Relaxed point defects in BaAu2O2 (I41/amd)

Each is one defect in a periodic cell, named by the atoms that it adds and removes. Nearby atoms may have rearranged, and its site needn't be the most stable one. Unless it was free, the lattice is the bulk crystal's, which may come from another functional.

Au in place of one O atom (Au21Ba10O19, charge +1), loosely relaxed in r2SCAN:
50
Lattice="0 0 -10.6167 9.0083 3.0028 -5.3084 3.0028 -9.0083 -5.3084" pbc="T T T"
Au 7.551 -7.45 -18.57
O 6.032 -7.525 -17.242
O 9.037 -4.409 -17.243
Au 9.123 -5.944 -15.929
Au 8.989 0.056 -15.905
Au 8.979 -2.919 -15.847
Ba 6.249 -7.48 -14.594
O 5.957 -4.557 -14.65
Ba 5.967 -1.487 -14.564
O 8.935 -1.395 -14.496
Au 3.102 -8.672 -14.413
Au 10.421 -4.34 -13.429
Au 4.456 -4.51 -13.3
Au 7.455 -4.539 -13.293
Au 7.516 1.435 -13.223
O 6.023 -7.49 -11.968
O 8.987 -4.582 -11.98
O 5.863 -1.484 -11.976
O 2.978 -4.41 -11.895
Ba 9.059 -1.65 -11.903
Ba 2.954 -1.455 -11.938
O 9.014 1.103 -11.909
Ba 2.966 -7.136 -11.783
Au 5.988 -5.985 -10.609
Au 5.909 -2.976 -10.618
Au 6.034 0.024 -10.641
Ba 9.036 1.454 -9.384
O 3.031 -7.04 -9.314
Ba 8.788 -4.495 -9.277
O 8.981 -1.575 -9.312
O 6.167 1.535 -9.279
O 5.936 -4.47 -9.246
Ba 3.001 -4.283 -9.187
O 3.025 -1.315 -9.242
Au 4.6 -7.31 -8.059
Au 10.501 -1.512 -7.983
Au 7.512 -1.55 -7.918
Au 4.527 -1.431 -7.884
Au 1.55 -1.53 -7.848
O 9.03 1.291 -6.857
Ba 5.96 -4.476 -6.6
Ba 6.081 1.487 -6.619
O 2.943 -4.688 -6.479
O 6.029 -1.531 -6.54
Au 2.965 -8.686 -6.38
Au 2.996 0 -5.316
Au 2.992 -3.101 -5.232
Au 3.03 -6.34 -5.081
O 3.022 -1.505 -3.957
O 6.055 1.661 -3.996

Au in place of one O atom (Au21Ba10O19, charge -1), loosely relaxed in r2SCAN:
50
Lattice="0 0 -10.6167 9.0083 3.0028 -5.3084 3.0028 -9.0083 -5.3084" pbc="T T T"
Au 10.494 -1.5 -18.54
O 6.045 -7.178 -17.366
O 8.617 -4.432 -17.157
Au 8.916 -5.998 -15.915
Au 9.035 -0.099 -15.923
Au 8.992 -3.002 -15.769
Ba 6.005 -7.495 -14.673
O 5.936 -4.622 -14.619
Ba 6.01 -1.392 -14.562
O 9.329 -1.487 -14.45
Au 2.877 -8.392 -14.135
Au 10.374 -4.603 -13.311
Au 4.442 -4.406 -13.281
Au 7.412 -4.547 -13.229
Au 7.543 1.284 -13.239
O 6.022 -7.416 -11.992
Ba 2.968 -1.497 -11.966
O 5.733 -1.54 -11.992
O 8.91 -4.526 -11.869
O 2.979 -4.227 -11.851
Ba 9.098 -1.7 -11.857
O 9.041 0.932 -11.89
Ba 3.196 -6.95 -11.591
Au 5.949 -0.009 -10.674
Au 6.074 -5.949 -10.567
Au 5.905 -2.981 -10.587
Ba 8.943 1.516 -9.422
O 2.911 -7.837 -9.307
O 8.998 -1.754 -9.256
O 2.993 -1.334 -9.31
O 6.122 1.468 -9.297
O 6.045 -4.449 -9.191
Ba 8.915 -4.509 -9.145
Ba 2.998 -4.183 -9.106
Au 4.532 -7.446 -8.121
Au 7.571 -7.422 -8.036
Au 7.484 -1.565 -7.917
Au 1.501 -1.548 -7.901
Au 4.48 -1.362 -7.92
O 8.761 1.087 -6.899
Ba 6.027 1.506 -6.657
Ba 5.883 -4.429 -6.568
O 5.978 -1.388 -6.558
O 2.91 -4.483 -6.499
Au 3.078 -6.472 -5.753
Au 3.03 0.06 -5.344
Au 3.003 -2.993 -5.162
O 6.084 1.402 -4.059
O 3.104 -1.388 -3.923
Au 0.08 0.022 -0.825

Au in place of one O atom (Au21Ba10O19, charge +2, atomic moments summing to 0.9 μB), loosely relaxed in r2SCAN:
50
Lattice="0 0 -10.6167 9.0083 3.0028 -5.3084 3.0028 -9.0083 -5.3084" pbc="T T T"
Au 7.555 -7.476 -18.592
O 6.022 -7.562 -17.291
O 8.973 -4.387 -17.225
Au 9.093 -5.932 -15.924
Au 8.995 -2.855 -15.877
Au 9.021 0.192 -15.929
Ba 6.248 -7.519 -14.602
O 5.954 -4.622 -14.641
Ba 5.971 -1.465 -14.584
O 9.023 -1.303 -14.566
Au 3.039 -8.713 -14.389
Au 10.412 -4.363 -13.45
Au 4.449 -4.573 -13.305
Au 7.449 -4.561 -13.29
Au 7.503 1.411 -13.19
O 5.982 -7.497 -11.96
O 8.991 -4.567 -11.988
O 5.879 -1.516 -11.987
O 2.966 -4.456 -11.909
Ba 9.043 -1.656 -11.945
Ba 2.982 -1.479 -11.944
O 9.018 1.133 -11.89
Ba 2.956 -7.19 -11.781
Au 6.041 0.009 -10.667
Au 5.95 -6.005 -10.59
Au 5.901 -3.003 -10.625
Ba 9.029 1.391 -9.368
O 3.019 -7.089 -9.335
Ba 8.763 -4.504 -9.278
O 8.983 -1.593 -9.34
O 6.161 1.521 -9.308
O 5.911 -4.483 -9.236
Ba 2.995 -4.293 -9.185
O 3.034 -1.34 -9.229
Au 4.607 -7.371 -8.124
Au 10.499 -1.555 -8.004
Au 7.528 -1.531 -7.93
Au 4.542 -1.427 -7.877
Au 1.564 -1.522 -7.827
O 9.016 1.505 -6.826
Ba 5.976 -4.486 -6.586
Ba 6.087 1.522 -6.636
O 6.057 -1.49 -6.549
O 2.938 -4.717 -6.443
Au 3.028 -8.472 -6.285
Au 2.99 -0.019 -5.322
Au 3.004 -3.129 -5.212
Au 3.032 -6.254 -4.902
O 3.048 -1.524 -3.965
O 6.074 1.623 -3.996

Au in place of one Ba atom (Au21Ba9O20, charge -1), loosely relaxed in r2SCAN:
50
Lattice="0 0 -10.6167 9.0083 3.0028 -5.3084 3.0028 -9.0083 -5.3084" pbc="T T T"
Au 7.536 -7.426 -18.48
Au 10.975 -4.511 -18.335
O 9.15 -4.539 -17.355
O 6.061 -7.323 -17.093
Au 8.984 -3.031 -15.988
Au 9.143 -6.007 -15.94
Au 8.988 0.006 -15.947
O 5.982 -4.489 -14.637
O 8.886 -1.542 -14.625
O 3.405 -7.5 -14.462
Ba 5.985 -1.479 -14.541
Ba 6.06 -7.427 -14.443
Au 7.478 -4.513 -13.275
Au 4.444 -4.335 -13.293
Au 7.533 1.393 -13.282
Au 10.521 -4.526 -13.21
O 2.9 -4.04 -12.016
O 9.047 1.064 -11.961
O 6.496 -7.521 -11.925
O 8.974 -4.582 -11.912
Ba 9.028 -1.584 -11.942
O 5.941 -1.482 -11.918
Ba 2.948 -1.393 -11.915
Au 5.904 -6.062 -10.679
Au 5.76 -3.015 -10.609
Au 6.075 0.014 -10.556
Au 0.11 0.007 -10.543
Ba 2.87 -4.779 -9.506
Ba 9.113 1.847 -9.486
Ba 8.43 -4.606 -9.444
O 8.936 -1.925 -9.357
O 5.575 -4.573 -9.297
O 3.037 -1.255 -9.308
O 3.058 -7.487 -9.2
O 6.186 1.547 -9.23
Au 7.491 -1.683 -7.959
Au 1.534 -1.587 -7.98
Au 10.442 -1.49 -8.045
Au 4.522 -1.424 -7.944
Au 4.55 -7.426 -7.838
O 2.887 -4.568 -6.677
O 9.044 1.557 -6.665
Ba 5.751 -4.458 -6.618
O 6.02 -1.523 -6.558
Ba 6.214 1.417 -6.63
Au 3.048 -6.027 -5.254
Au 2.926 -3.033 -5.317
Au 3.194 -0.009 -5.302
O 2.977 -1.513 -3.96
O 5.973 1.53 -3.989

Au in place of one Ba atom (Au21Ba9O20, charge -2, atomic moments summing to 0.7 μB), relaxed in r2SCAN:
50
Lattice="0 0 -10.6167 9.0083 3.0028 -5.3084 3.0028 -9.0083 -5.3084" pbc="T T T"
Au 10.525 -1.622 -18.569
O 8.336 -4.598 -17.266
Au 11.272 -4.169 -17.191
O 6.132 -7.384 -17.02
Au 9.066 -0.081 -16.055
Au 9.077 -5.997 -15.994
Au 8.776 -3.086 -15.963
O 2.852 -7.585 -14.842
O 5.915 -4.551 -14.65
Ba 6.011 -1.482 -14.612
O 9.019 -1.549 -14.631
Ba 5.464 -7.381 -14.349
Au 7.417 -4.591 -13.278
Au 4.43 -4.291 -13.279
Au 7.557 1.268 -13.301
Au 4.551 1.507 -13.187
Au 10.452 -4.526 -13.103
O 6.537 -7.44 -11.984
O 2.934 -3.943 -11.969
O 9.067 0.969 -11.978
Ba 8.922 -1.681 -11.897
O 5.959 -1.482 -11.928
Ba 3.082 -1.316 -11.899
O 8.86 -4.642 -11.849
Au 6.025 -6.001 -10.649
Au 5.816 -3.006 -10.574
Au 6.249 0.033 -10.581
Ba 9.24 1.979 -9.579
Ba 2.849 -4.803 -9.498
O 5.587 -4.56 -9.287
O 9.072 -2.087 -9.302
O 2.961 -1.061 -9.321
O 6.641 1.591 -9.348
Ba 9.187 -4.754 -9.157
O 3.04 -7.423 -9.039
Au 7.533 -1.713 -8.034
Au 1.513 -1.543 -7.983
Au 4.511 -1.308 -8.041
Au 4.573 -7.416 -7.716
O 9.134 1.365 -6.887
O 2.805 -4.407 -6.767
Ba 6.198 1.403 -6.784
Ba 5.755 -4.429 -6.689
O 6.022 -1.459 -6.675
Au 2.858 -5.997 -5.489
Au 8.998 2.898 -5.549
Au 2.942 -2.95 -5.352
Au 3.264 0.064 -5.353
O 3.109 -1.446 -3.985
O 6.007 1.386 -4.014
